Relaxed structures: AlOCl on WSi2N4

In the stack, the two sheets are strained by up to about 3% to share a cell.

The stack (Al14Cl14N44O14Si22W11), relaxed in r2SCAN+rVV10:
119
Lattice="7.7655 0 0 0.4915 10.2467 0 0 0 29.2124" pbc="T T F"
N 3.311 0.606 6.999
N 0.532 1.538 6.998
N 5.518 2.471 6.999
N 2.739 3.401 6.999
N 7.724 4.332 6.999
N 4.945 5.264 6.999
N 2.165 6.195 6.998
N 7.152 7.126 6.999
N 4.372 8.058 6.998
N 1.593 8.99 6.998
N 6.581 9.922 6.997
Si 1.66 0.307 7.492
Si 6.646 1.24 7.491
Si 3.867 2.17 7.492
Si 1.088 3.102 7.493
Si 6.073 4.034 7.494
Si 3.294 4.966 7.493
Si 0.515 5.896 7.494
Si 5.501 6.828 7.493
Si 2.721 7.759 7.493
Si 7.708 8.691 7.492
Si 4.93 9.622 7.492
N 1.672 0.32 9.227
N 6.659 1.252 9.226
N 3.88 2.184 9.227
N 1.1 3.115 9.227
N 6.087 4.047 9.228
N 3.308 4.978 9.228
N 0.528 5.909 9.228
N 5.515 6.841 9.228
N 2.735 7.772 9.227
N 7.722 8.704 9.226
N 4.943 9.635 9.226
W 0.015 0.015 10.484
W 5.002 0.947 10.483
W 2.222 1.878 10.484
W 7.209 2.81 10.484
W 4.43 3.742 10.485
W 1.651 4.673 10.486
W 6.637 5.605 10.486
W 3.858 6.536 10.486
W 1.079 7.467 10.485
W 6.065 8.398 10.484
W 3.285 9.33 10.484
N 1.672 0.32 11.74
N 6.659 1.253 11.74
N 3.88 2.184 11.741
N 1.1 3.114 11.742
N 6.087 4.046 11.743
N 3.307 4.978 11.745
N 0.529 5.91 11.746
N 5.515 6.842 11.746
N 2.736 7.772 11.744
N 7.722 8.702 11.741
N 4.942 9.634 11.74
Si 1.66 0.308 13.473
Si 6.646 1.241 13.473
Si 3.867 2.17 13.474
Si 1.086 3.101 13.476
Si 6.072 4.033 13.478
Si 3.293 4.965 13.479
Si 0.514 5.897 13.48
Si 5.501 6.829 13.481
Si 2.723 7.76 13.479
Si 7.71 8.692 13.474
Si 4.931 9.623 13.473
N 3.312 0.606 13.962
N 0.532 1.536 13.969
N 5.516 2.469 13.971
N 2.737 3.399 13.969
N 7.723 4.331 13.97
N 4.944 5.264 13.973
N 2.166 6.196 13.977
N 7.153 7.129 13.977
N 4.374 8.061 13.974
N 1.594 8.992 13.964
N 6.582 9.923 13.957
Cl 2.556 0.903 17.227
Cl 7.071 2.37 17.224
Cl 3.817 3.832 17.224
Cl 0.559 5.296 17.226
Cl 5.064 6.757 17.224
Cl 1.806 8.216 17.228
Cl 6.311 9.683 17.229
Al 6.446 0.902 18.887
Al 3.188 2.366 18.887
Al 7.697 3.831 18.886
Al 4.439 5.292 18.885
Al 1.181 6.757 18.887
Al 5.688 8.22 18.886
Al 2.43 9.685 18.888
O 0.309 0.169 19.332
O 4.817 1.633 19.333
O 1.56 3.099 19.333
O 6.068 4.561 19.334
O 2.81 6.025 19.334
O 7.317 7.488 19.334
O 4.059 8.954 19.334
O 2.564 0.902 20.103
O 7.071 2.365 20.101
O 3.814 3.83 20.101
O 0.555 5.293 20.102
O 5.063 6.757 20.1
O 1.806 8.222 20.103
O 6.314 9.684 20.104
Al 4.193 0.169 20.549
Al 0.935 1.634 20.549
Al 5.443 3.098 20.55
Al 2.185 4.562 20.549
Al 6.692 6.025 20.549
Al 3.434 7.488 20.549
Al 7.942 8.954 20.549
Cl 0.311 0.17 22.208
Cl 4.818 1.634 22.209
Cl 1.56 3.098 22.208
Cl 6.068 4.563 22.21
Cl 2.806 6.025 22.21
Cl 7.316 7.491 22.209
Cl 4.058 8.952 22.21
